Relaxed structures: P6/mmm YGa2(10-11) on P41212 MgAs4(101)

8 cells of YGa2(10-11) on 2 of MgAs4(101), with [10-1-2] along [010]; the film is strained by +0.5% and −1.2% in the plane and +0.3% along its normal. The learned potential PET-MAD placed the film on the substrate, for up to three pairs of terminations. DFT then relaxed up to 6 Å on each side of the interface, with the rest of the substrate held and the rest of the film rigid, and the same atoms of each slab alone.

The interface (160 As, 80 Ga, 40 Mg and 40 Y atoms), relaxed in r2SCAN+rVV10:
320
Lattice="10.801 0 0 0 16.7407 0 0 0 51.2" pbc="T T F"
As 5.225 2.978 6.639
As 10.625 2.978 6.639
Mg 0.984 0.729 6.925
Mg 6.385 0.729 6.925
As 3.163 6.896 7.371
As 8.563 6.896 7.371
As 4.896 15.334 7.426
As 10.297 15.334 7.426
Mg 1.516 4.723 7.656
Mg 6.917 4.723 7.656
As 0.354 9.462 7.84
As 5.755 9.462 7.84
As 3.266 0.215 8.193
As 8.667 0.215 8.193
As 5.265 11.658 8.323
As 10.666 11.658 8.323
As 1.867 12.971 8.765
As 7.267 12.971 8.765
As 4.599 2.192 8.869
As 10 2.192 8.869
As 4.891 6.103 8.881
As 10.292 6.103 8.881
As 2.426 8.657 8.882
As 7.827 8.657 8.882
As 2.619 3.394 9.598
As 8.019 3.394 9.598
As 0.437 14.798 9.611
As 5.837 14.798 9.611
As 0.49 7.893 10.191
As 5.891 7.893 10.191
As 2.222 16.315 10.295
As 7.622 16.315 10.295
Mg 4.312 10.128 10.517
Mg 9.713 10.128 10.517
As 3.618 5.212 10.787
As 9.018 5.212 10.787
As 2.816 12.314 10.896
As 8.217 12.314 10.896
Mg 1.041 1.891 11.089
Mg 6.442 1.891 11.089
Mg 3.815 14.707 11.759
Mg 9.216 14.707 11.759
As 0.124 4.321 11.948
As 5.524 4.321 11.948
As 0.946 11.466 12.178
As 6.346 11.466 12.178
Mg 1.634 6.549 12.346
Mg 7.035 6.549 12.346
As 4.862 0.358 12.599
As 10.263 0.358 12.599
As 3.238 8.728 12.599
As 8.639 8.728 12.599
As 3.061 1.871 13.213
As 8.461 1.871 13.213
As 5.277 13.215 13.485
As 10.677 13.215 13.485
As 1.754 14.674 13.937
As 7.155 14.674 13.937
As 5.04 7.905 14.01
As 10.44 7.905 14.01
As 2.34 10.503 13.978
As 7.74 10.503 13.978
As 4.455 3.734 14.051
As 9.855 3.734 14.051
As 2.577 5.192 14.503
As 7.977 5.192 14.503
As 0.361 16.536 14.775
As 5.761 16.536 14.775
As 2.162 1.309 15.389
As 7.563 1.309 15.389
As 0.538 9.679 15.389
As 5.939 9.679 15.389
Mg 4.334 11.858 15.642
Mg 9.735 11.858 15.642
As 3.646 6.942 15.81
As 9.047 6.942 15.81
As 2.824 14.087 16.041
As 8.224 14.087 16.041
Mg 1.066 3.671 16.18
Mg 6.467 3.671 16.18
Mg 3.766 16.479 16.92
Mg 9.167 16.479 16.92
As 0.124 6.063 17.059
As 5.524 6.063 17.059
As 0.946 13.208 17.29
As 6.346 13.208 17.29
Mg 1.634 8.292 17.458
Mg 7.035 8.292 17.458
As 4.862 2.1 17.711
As 10.263 2.1 17.711
As 3.238 10.47 17.711
As 8.639 10.47 17.711
As 3.061 3.614 18.325
As 8.461 3.614 18.325
As 5.277 14.957 18.596
As 10.677 14.957 18.596
As 1.754 16.416 19.049
As 7.155 16.416 19.049
As 5.04 9.647 19.122
As 10.44 9.647 19.122
As 2.34 12.245 19.09
As 7.74 12.245 19.09
As 4.455 5.476 19.163
As 9.855 5.476 19.163
As 2.577 6.935 19.615
As 7.977 6.935 19.615
As 0.361 1.537 19.887
As 5.761 1.537 19.887
As 2.162 3.051 20.501
As 7.563 3.051 20.501
As 0.538 11.422 20.501
As 5.939 11.422 20.501
Mg 4.334 13.6 20.754
Mg 9.735 13.6 20.754
As 3.646 8.684 20.922
As 9.047 8.684 20.922
As 2.824 15.829 21.152
As 8.224 15.829 21.152
Mg 1.066 5.413 21.291
Mg 6.467 5.413 21.291
Mg 3.766 1.48 22.032
Mg 9.167 1.48 22.032
As 0.124 7.805 22.171
As 5.524 7.805 22.171
As 0.946 14.95 22.401
As 6.346 14.95 22.401
Mg 1.634 10.034 22.57
Mg 7.035 10.034 22.57
As 4.862 3.843 22.823
As 10.263 3.843 22.823
As 3.238 12.213 22.823
As 8.639 12.213 22.823
As 3.061 5.356 23.437
As 8.461 5.356 23.437
As 5.277 16.699 23.708
As 10.677 16.699 23.708
As 1.754 1.417 24.161
As 7.155 1.417 24.161
As 5.04 11.389 24.233
As 10.44 11.389 24.233
As 2.34 13.987 24.202
As 7.74 13.987 24.202
As 4.455 7.218 24.275
As 9.855 7.218 24.275
As 2.577 8.677 24.727
As 7.977 8.677 24.727
As 0.361 3.28 24.999
As 5.761 3.28 24.999
As 2.162 4.793 25.613
As 7.563 4.793 25.613
As 0.538 13.164 25.613
As 5.939 13.164 25.613
Mg 4.334 15.342 25.866
Mg 9.735 15.342 25.866
As 3.646 10.426 26.034
As 9.047 10.426 26.034
As 2.82 0.775 26.241
As 8.225 0.809 26.233
Mg 1.017 7.192 26.381
Mg 6.484 7.204 26.482
Mg 3.803 3.221 26.932
Mg 9.218 3.207 27.062
As 0.059 9.519 27.4
As 5.517 9.636 27.364
As 0.933 16.625 27.446
As 6.418 16.593 27.5
Mg 1.569 11.712 27.639
Mg 7.141 11.807 27.677
As 4.723 5.654 27.792
As 10.165 5.675 27.897
As 3.3 13.71 27.912
As 8.82 13.972 28.002
As 5.343 1.752 28.649
As 3.056 7.258 28.587
As 10.765 1.717 28.721
As 1.879 3.163 28.789
As 8.451 7.13 28.854
As 7.141 3.278 29.052
As 5.325 13.263 29.2
As 2.315 15.515 29.165
As 7.94 15.838 29.303
As 4.727 8.787 29.518
As 10.496 13.062 29.529
As 9.889 8.985 29.591
As 0.683 4.931 29.799
As 7.852 10.31 29.933
As 5.525 4.891 29.951
Mg 4.292 0.05 30.473
As 2.406 6.33 30.744
As 3.196 10.364 30.728
As 6.156 14.983 30.736
Mg 3.626 3.2 30.822
As 0.55 14.938 30.81
Mg 9.92 0.62 30.995
As 8.724 12.243 31.053
Mg 9.376 4.879 31.188
As 7.488 6.798 31.238
As 4.924 12.015 31.283
As 7.72 2.675 31.414
As 2.092 1.084 31.58
Y 7.043 9.284 32.803
Ga 3.665 5.034 33.032
Ga 3.748 9.234 32.99
Ga 3.656 13.401 32.951
Ga 9.073 15.481 32.987
Ga 9.148 7.159 33.135
Ga 3.91 0.853 33.183
Ga 9.407 2.899 33.193
Ga 9.284 11.327 33.191
Y 6.997 13.414 33.196
Y 7.022 4.869 33.425
Y 1.633 11.325 33.409
Y 1.632 15.514 33.447
Y 7.035 0.861 33.484
Y 1.634 7.132 33.457
Ga 4.891 7.113 33.512
Y 1.651 2.931 33.645
Ga 10.311 9.202 33.621
Ga 4.692 2.993 33.943
Ga 10.168 5.088 33.881
Ga 10.108 13.481 33.947
Ga 4.703 15.435 33.881
Ga 10.086 0.734 33.995
Ga 4.524 11.316 34.13
Ga 6.285 7.145 35.562
Ga 6.442 11.277 35.55
Ga 6.358 15.467 35.637
Ga 0.948 0.848 35.736
Ga 6.329 2.941 35.719
Ga 0.89 13.416 35.749
Ga 0.848 5.049 35.788
Ga 0.747 9.225 35.762
Y 4.012 9.166 36.097
Y 4.043 13.406 36.149
Y 4.007 0.84 36.211
Y 9.368 2.931 36.197
Y 3.996 5.082 36.159
Y 9.39 7.127 36.183
Y 9.42 11.337 36.161
Y 9.412 15.502 36.223
Ga 1.771 11.293 36.519
Ga 7.062 0.825 36.624
Ga 7.048 5.07 36.611
Ga 1.711 7.159 36.578
Ga 7.053 9.201 36.602
Ga 7.063 13.374 36.611
Ga 1.694 15.487 36.631
Ga 1.641 2.952 36.68
Ga 8.66 0.85 38.421
Ga 3.26 2.943 38.421
Ga 8.66 5.035 38.421
Ga 3.26 7.128 38.421
Ga 8.66 9.221 38.421
Ga 3.26 11.313 38.421
Ga 8.66 13.406 38.421
Ga 3.26 15.498 38.421
Y 0.949 0.849 38.872
Y 6.35 2.942 38.872
Y 0.949 5.034 38.872
Y 6.35 7.127 38.872
Y 0.949 9.22 38.872
Y 6.35 11.312 38.872
Y 0.949 13.405 38.872
Y 6.35 15.497 38.872
Ga 4.04 0.85 39.324
Ga 9.441 2.942 39.324
Ga 4.04 5.035 39.324
Ga 9.441 7.128 39.324
Ga 4.04 9.22 39.324
Ga 9.441 11.313 39.324
Ga 4.04 13.405 39.324
Ga 9.441 15.498 39.324
Ga 5.65 0.847 41.113
Ga 0.249 2.94 41.113
Ga 5.65 5.033 41.113
Ga 0.249 7.125 41.113
Ga 5.65 9.218 41.113
Ga 0.249 11.31 41.113
Ga 5.65 13.403 41.113
Ga 0.249 15.496 41.113
Y 8.719 0.845 41.539
Y 3.318 2.938 41.539
Y 8.719 5.031 41.539
Y 3.318 7.123 41.539
Y 8.719 9.216 41.539
Y 3.318 11.308 41.539
Y 8.719 13.401 41.539
Y 3.318 15.493 41.539
Ga 1.083 0.847 42.042
Ga 6.483 2.94 42.042
Ga 1.083 5.032 42.042
Ga 6.483 7.125 42.042
Ga 1.083 9.218 42.042
Ga 6.483 11.31 42.042
Ga 1.083 13.403 42.042
Ga 6.483 15.495 42.042
Ga 2.685 0.844 43.955
Ga 8.086 2.937 43.955
Ga 2.685 5.029 43.955
Ga 8.086 7.122 43.955
Ga 2.685 9.214 43.955
Ga 8.086 11.307 43.955
Ga 2.685 13.4 43.955
Ga 8.086 15.492 43.955
Y 5.795 0.846 44.229
Y 0.395 2.939 44.229
Y 5.795 5.032 44.229
Y 0.395 7.124 44.229
Y 5.795 9.217 44.229
Y 0.395 11.309 44.229
Y 5.795 13.402 44.229
Y 0.395 15.494 44.229
Ga 9.2 0.844 44.634
Ga 3.799 2.937 44.634
Ga 9.2 5.029 44.634
Ga 3.799 7.122 44.634
Ga 9.2 9.215 44.634
Ga 3.799 11.307 44.634
Ga 9.2 13.4 44.634
Ga 3.799 15.492 44.634

The strained slab of P6/mmm YGa2(10-11) alone (80 Ga and 40 Y atoms), relaxed in r2SCAN+rVV10:
120
Lattice="10.801 0 0 0 16.7407 0 0 0 25.6" pbc="T T F"
Ga 3.716 0.847 7.023
Ga 9.116 2.94 7.023
Ga 3.715 5.032 7.023
Ga 9.116 7.125 7.023
Ga 3.715 9.217 7.023
Ga 9.116 11.31 7.023
Ga 3.715 13.403 7.023
Ga 9.116 15.495 7.023
Y 7.091 0.847 7.411
Y 1.69 2.94 7.411
Y 7.091 5.032 7.411
Y 1.69 7.125 7.411
Y 7.091 9.217 7.411
Y 1.69 11.31 7.411
Y 7.091 13.403 7.411
Y 1.69 15.495 7.411
Ga 10.209 0.847 7.687
Ga 4.808 2.94 7.687
Ga 10.208 5.032 7.688
Ga 4.808 7.125 7.688
Ga 10.208 9.217 7.688
Ga 4.808 11.31 7.688
Ga 10.208 13.403 7.688
Ga 4.808 15.495 7.688
Ga 0.993 0.847 9.598
Ga 6.393 2.94 9.598
Ga 0.994 5.032 9.597
Ga 6.394 7.125 9.598
Ga 0.994 9.218 9.597
Ga 6.394 11.31 9.597
Ga 0.994 13.403 9.597
Ga 6.395 15.495 9.597
Y 4.112 0.847 10.118
Y 9.512 2.94 10.118
Y 4.112 5.033 10.118
Y 9.512 7.125 10.118
Y 4.112 9.218 10.118
Y 9.512 11.31 10.118
Y 4.112 13.403 10.117
Y 9.512 15.496 10.118
Ga 7.13 0.847 10.575
Ga 1.729 2.94 10.575
Ga 7.13 5.032 10.575
Ga 1.729 7.125 10.575
Ga 7.13 9.218 10.575
Ga 1.729 11.31 10.575
Ga 7.13 13.403 10.575
Ga 1.73 15.495 10.575
Ga 8.739 0.849 12.353
Ga 3.339 2.941 12.353
Ga 8.739 5.034 12.353
Ga 3.339 7.127 12.353
Ga 8.739 9.219 12.353
Ga 3.339 11.312 12.353
Ga 8.739 13.404 12.353
Ga 3.339 15.497 12.353
Y 1.029 0.848 12.803
Y 6.429 2.94 12.803
Y 1.029 5.033 12.803
Y 6.429 7.125 12.803
Y 1.029 9.218 12.803
Y 6.429 11.311 12.803
Y 1.029 13.403 12.803
Y 6.429 15.496 12.803
Ga 4.12 0.848 13.255
Ga 9.52 2.941 13.255
Ga 4.12 5.033 13.255
Ga 9.52 7.126 13.255
Ga 4.12 9.219 13.255
Ga 9.52 11.311 13.255
Ga 4.12 13.404 13.255
Ga 9.52 15.496 13.255
Ga 5.729 0.846 15.044
Ga 0.329 2.938 15.044
Ga 5.729 5.031 15.044
Ga 0.329 7.124 15.044
Ga 5.729 9.216 15.044
Ga 0.329 11.309 15.044
Ga 5.729 13.401 15.044
Ga 0.329 15.494 15.044
Y 8.798 0.844 15.47
Y 3.398 2.936 15.47
Y 8.798 5.029 15.47
Y 3.398 7.121 15.47
Y 8.798 9.214 15.47
Y 3.398 11.307 15.47
Y 8.798 13.399 15.47
Y 3.398 15.492 15.47
Ga 1.162 0.846 15.973
Ga 6.562 2.938 15.973
Ga 1.162 5.031 15.973
Ga 6.562 7.123 15.973
Ga 1.162 9.216 15.973
Ga 6.562 11.309 15.973
Ga 1.162 13.401 15.973
Ga 6.562 15.494 15.973
Ga 2.764 0.842 17.887
Ga 8.165 2.935 17.887
Ga 2.764 5.028 17.887
Ga 8.165 7.12 17.887
Ga 2.764 9.213 17.887
Ga 8.165 11.305 17.887
Ga 2.764 13.398 17.887
Ga 8.165 15.491 17.887
Y 5.875 0.845 18.16
Y 0.474 2.937 18.16
Y 5.875 5.03 18.16
Y 0.474 7.122 18.16
Y 5.875 9.215 18.16
Y 0.474 11.308 18.16
Y 5.875 13.4 18.16
Y 0.474 15.493 18.16
Ga 9.279 0.843 18.565
Ga 3.878 2.935 18.565
Ga 9.279 5.028 18.565
Ga 3.878 7.12 18.565
Ga 9.279 9.213 18.565
Ga 3.878 11.306 18.565
Ga 9.279 13.398 18.565
Ga 3.878 15.491 18.565

The interface (160 As, 80 Ga, 40 Mg and 40 Y atoms), relaxed in r2SCAN+rVV10:
320
Lattice="10.801 0 0 0 16.7407 0 0 0 51.2" pbc="T T F"
As 3.872 11.186 6.537
As 9.272 11.186 6.537
As 1.795 9.969 7.129
As 7.195 9.969 7.129
Mg 3.457 13.554 7.395
Mg 8.857 13.554 7.395
As 3.459 7.028 7.485
As 8.86 7.028 7.485
As 4.967 15.616 7.597
As 10.368 15.616 7.597
As 3.13 0.375 8.21
As 8.53 0.375 8.21
Mg 1.839 5.092 8.191
Mg 7.239 5.092 8.191
As 0.053 11.122 8.481
As 5.454 11.122 8.481
As 4.634 2.116 8.97
As 10.035 2.116 8.97
As 2.585 8.676 9.05
As 7.986 8.676 9.05
As 1.461 13.088 9.025
As 6.862 13.088 9.025
As 5.028 6.156 9.102
As 10.428 6.156 9.102
As 2.719 3.311 9.763
As 8.12 3.311 9.763
As 0.229 14.995 9.854
As 5.63 14.995 9.854
As 0.662 7.936 10.375
As 6.063 7.936 10.375
As 2.185 16.362 10.383
As 7.586 16.362 10.383
Mg 4.372 10.046 10.741
Mg 9.773 10.046 10.741
As 3.651 5.218 10.93
As 9.052 5.218 10.93
As 2.756 12.34 10.968
As 8.157 12.34 10.968
Mg 0.918 1.871 11.144
Mg 6.318 1.871 11.144
Mg 3.713 14.766 11.952
Mg 9.113 14.766 11.952
As 0.124 4.321 12.104
As 5.524 4.321 12.104
As 0.946 11.466 12.334
As 6.346 11.466 12.334
Mg 1.634 6.549 12.502
Mg 7.035 6.549 12.502
As 4.862 0.358 12.755
As 10.263 0.358 12.755
As 3.238 8.728 12.755
As 8.639 8.728 12.755
As 3.061 1.871 13.37
As 8.461 1.871 13.37
As 5.277 13.215 13.641
As 10.677 13.215 13.641
As 2.34 10.503 14.135
As 7.74 10.503 14.135
As 1.754 14.674 14.093
As 7.155 14.674 14.093
As 4.455 3.734 14.207
As 9.855 3.734 14.207
As 5.04 7.905 14.166
As 10.44 7.905 14.166
As 2.577 5.192 14.66
As 7.977 5.192 14.66
As 0.361 16.536 14.931
As 5.761 16.536 14.931
As 2.162 1.309 15.545
As 7.563 1.309 15.545
As 0.538 9.679 15.545
As 5.939 9.679 15.545
Mg 4.334 11.858 15.799
Mg 9.735 11.858 15.799
As 3.646 6.942 15.967
As 9.047 6.942 15.967
As 2.824 14.087 16.197
As 8.224 14.087 16.197
Mg 1.066 3.671 16.336
Mg 6.467 3.671 16.336
Mg 3.766 16.479 17.076
Mg 9.167 16.479 17.076
As 0.124 6.063 17.216
As 5.524 6.063 17.216
As 0.946 13.208 17.446
As 6.346 13.208 17.446
Mg 1.634 8.292 17.614
Mg 7.035 8.292 17.614
As 4.862 2.1 17.867
As 10.263 2.1 17.867
As 3.238 10.47 17.867
As 8.639 10.47 17.867
As 3.061 3.614 18.481
As 8.461 3.614 18.481
As 5.277 14.957 18.753
As 10.677 14.957 18.753
As 2.34 12.245 19.247
As 7.74 12.245 19.247
As 1.754 16.416 19.205
As 7.155 16.416 19.205
As 4.455 5.476 19.319
As 9.855 5.476 19.319
As 5.04 9.647 19.278
As 10.44 9.647 19.278
As 2.577 6.935 19.772
As 7.977 6.935 19.772
As 0.361 1.537 20.043
As 5.761 1.537 20.043
As 2.162 3.051 20.657
As 7.563 3.051 20.657
As 0.538 11.422 20.657
As 5.939 11.422 20.657
Mg 4.334 13.6 20.91
Mg 9.735 13.6 20.91
As 3.646 8.684 21.078
As 9.047 8.684 21.078
As 2.824 15.829 21.308
As 8.224 15.829 21.308
Mg 1.066 5.413 21.448
Mg 6.467 5.413 21.448
Mg 3.766 1.48 22.188
Mg 9.167 1.48 22.188
As 0.124 7.805 22.328
As 5.524 7.805 22.328
As 0.946 14.95 22.558
As 6.346 14.95 22.558
Mg 1.634 10.034 22.726
Mg 7.035 10.034 22.726
As 4.862 3.843 22.979
As 10.263 3.843 22.979
As 3.238 12.213 22.979
As 8.639 12.213 22.979
As 3.061 5.356 23.593
As 8.461 5.356 23.593
As 5.277 16.699 23.865
As 10.677 16.699 23.865
As 1.754 1.417 24.317
As 7.155 1.417 24.317
As 4.455 7.218 24.431
As 9.855 7.218 24.431
As 5.04 11.389 24.39
As 10.44 11.389 24.39
As 2.34 13.987 24.358
As 7.74 13.987 24.358
As 2.577 8.677 24.883
As 7.977 8.677 24.883
As 0.361 3.28 25.155
As 5.761 3.28 25.155
As 2.162 4.793 25.769
As 7.563 4.793 25.769
As 0.538 13.164 25.769
As 5.939 13.164 25.769
Mg 4.334 15.342 26.022
Mg 9.735 15.342 26.022
As 3.646 10.426 26.19
As 9.047 10.426 26.19
As 8.255 0.832 26.404
As 2.818 0.87 26.454
Mg 6.368 7.101 26.481
Mg 0.986 7.061 26.555
As 0.141 9.512 27.392
As 5.537 9.526 27.42
Mg 3.511 3.263 27.547
Mg 8.88 3.123 27.637
As 6.378 16.696 27.629
Mg 1.712 11.853 27.679
As 0.939 0.057 27.78
Mg 7.074 11.783 27.851
As 10.117 5.385 28.118
As 4.894 5.475 28.103
As 3.294 14.089 28.052
As 8.736 13.921 28.162
As 8.297 6.937 28.517
As 5.36 1.744 28.892
As 3.112 6.87 28.986
As 0.017 1.844 29.136
As 9.727 8.743 29.314
As 5.169 13.356 29.338
As 10.693 13.203 29.409
As 7.838 15.784 29.409
As 4.447 8.88 29.48
As 2.376 15.778 29.509
As 2.775 10.606 29.716
As 7.265 2.85 29.953
As 1.805 3.327 29.988
As 8.044 10.348 30.014
As 5.763 4.783 30.312
As 0.014 4.93 30.439
As 7.477 6.43 30.725
Mg 9.866 0.181 30.898
Mg 4.36 0.4 30.874
As 6.013 15.087 30.871
As 9.909 11.558 31.099
As 3.906 12.26 31.114
As 0.789 14.746 31.094
Mg 0.306 7.453 31.157
As 2.74 6.42 31.434
Mg 6.303 8.706 31.375
As 1.227 10.269 31.653
As 6.186 11.922 32.025
Ga 9.653 4.197 32.745
Ga 4.172 2.027 33.087
Y 7.409 2.211 33.071
Y 2.099 4.066 33.105
Ga 4.394 6.3 33.208
Ga 4.042 14.705 33.221
Ga 9.586 8.384 33.267
Ga 4.229 10.446 33.26
Ga 9.557 12.519 33.327
Y 2.011 12.593 33.386
Y 7.335 14.438 33.435
Y 2.041 0.023 33.526
Ga 9.21 0.01 33.478
Y 7.591 6.319 33.563
Y 2.159 8.378 33.619
Ga 10.623 2.048 33.66
Ga 5.207 4.122 33.834
Y 7.564 10.379 33.838
Ga 10.621 6.255 33.917
Ga 5.142 0.029 34.046
Ga 5.327 8.377 33.998
Ga 10.399 14.678 34.116
Ga 10.538 10.418 34.232
Ga 5.027 12.577 34.244
Ga 7.015 0.018 35.584
Ga 1.369 2.1 35.672
Ga 6.844 4.121 35.654
Ga 1.506 6.218 35.675
Ga 1.5 14.642 35.668
Ga 1.534 10.45 35.805
Ga 6.795 8.307 35.934
Ga 6.816 12.537 35.901
Y 9.937 4.163 36.141
Y 4.536 2.071 36.225
Y 4.532 6.234 36.249
Y 9.988 0.014 36.34
Y 9.941 8.303 36.328
Y 4.531 10.406 36.335
Y 9.939 12.503 36.308
Y 4.581 14.703 36.288
Ga 2.169 0.015 36.703
Ga 2.188 4.136 36.692
Ga 7.601 6.18 36.709
Ga 2.186 12.57 36.731
Ga 7.608 14.656 36.711
Ga 7.529 2.087 36.755
Ga 2.151 8.313 36.758
Ga 7.57 10.427 36.8
Ga 9.191 2.072 38.517
Ga 3.791 4.164 38.517
Ga 9.191 6.257 38.517
Ga 3.791 8.35 38.517
Ga 9.191 10.442 38.517
Ga 3.791 12.535 38.517
Ga 9.191 14.627 38.517
Ga 3.791 16.72 38.517
Y 1.48 2.071 38.968
Y 6.881 4.163 38.968
Y 1.48 6.256 38.968
Y 6.881 8.348 38.968
Y 1.48 10.441 38.968
Y 6.881 12.534 38.968
Y 1.48 14.626 38.968
Y 6.881 16.719 38.968
Ga 4.572 2.071 39.419
Ga 9.972 4.164 39.419
Ga 4.572 6.257 39.419
Ga 9.972 8.349 39.419
Ga 4.572 10.442 39.419
Ga 9.972 12.534 39.419
Ga 4.572 14.627 39.419
Ga 9.972 16.72 39.419
Ga 6.181 2.069 41.209
Ga 0.78 4.162 41.209
Ga 6.181 6.254 41.209
Ga 0.78 8.347 41.209
Ga 6.181 10.439 41.209
Ga 0.78 12.532 41.209
Ga 6.181 14.624 41.209
Ga 0.78 16.717 41.209
Y 9.25 2.067 41.635
Y 3.849 4.159 41.635
Y 9.25 6.252 41.635
Y 3.849 8.345 41.635
Y 9.25 10.437 41.635
Y 3.849 12.53 41.635
Y 9.25 14.622 41.635
Y 3.849 16.715 41.635
Ga 1.614 2.069 42.138
Ga 7.014 4.161 42.138
Ga 1.614 6.254 42.138
Ga 7.014 8.347 42.138
Ga 1.614 10.439 42.138
Ga 7.014 12.532 42.138
Ga 1.614 14.624 42.138
Ga 7.014 16.717 42.138
Ga 3.216 2.066 44.051
Ga 8.617 4.158 44.051
Ga 3.216 6.251 44.051
Ga 8.617 8.343 44.051
Ga 3.216 10.436 44.051
Ga 8.617 12.528 44.051
Ga 3.216 14.621 44.051
Ga 8.617 16.714 44.051
Y 6.326 2.068 44.325
Y 0.926 4.16 44.325
Y 6.326 6.253 44.325
Y 0.926 8.345 44.325
Y 6.326 10.438 44.325
Y 0.926 12.531 44.325
Y 6.326 14.623 44.325
Y 0.926 16.716 44.325
Ga 9.731 2.066 44.73
Ga 4.33 4.158 44.73
Ga 9.731 6.251 44.73
Ga 4.33 8.344 44.73
Ga 9.731 10.436 44.73
Ga 4.33 12.529 44.73
Ga 9.731 14.621 44.73
Ga 4.33 16.714 44.73
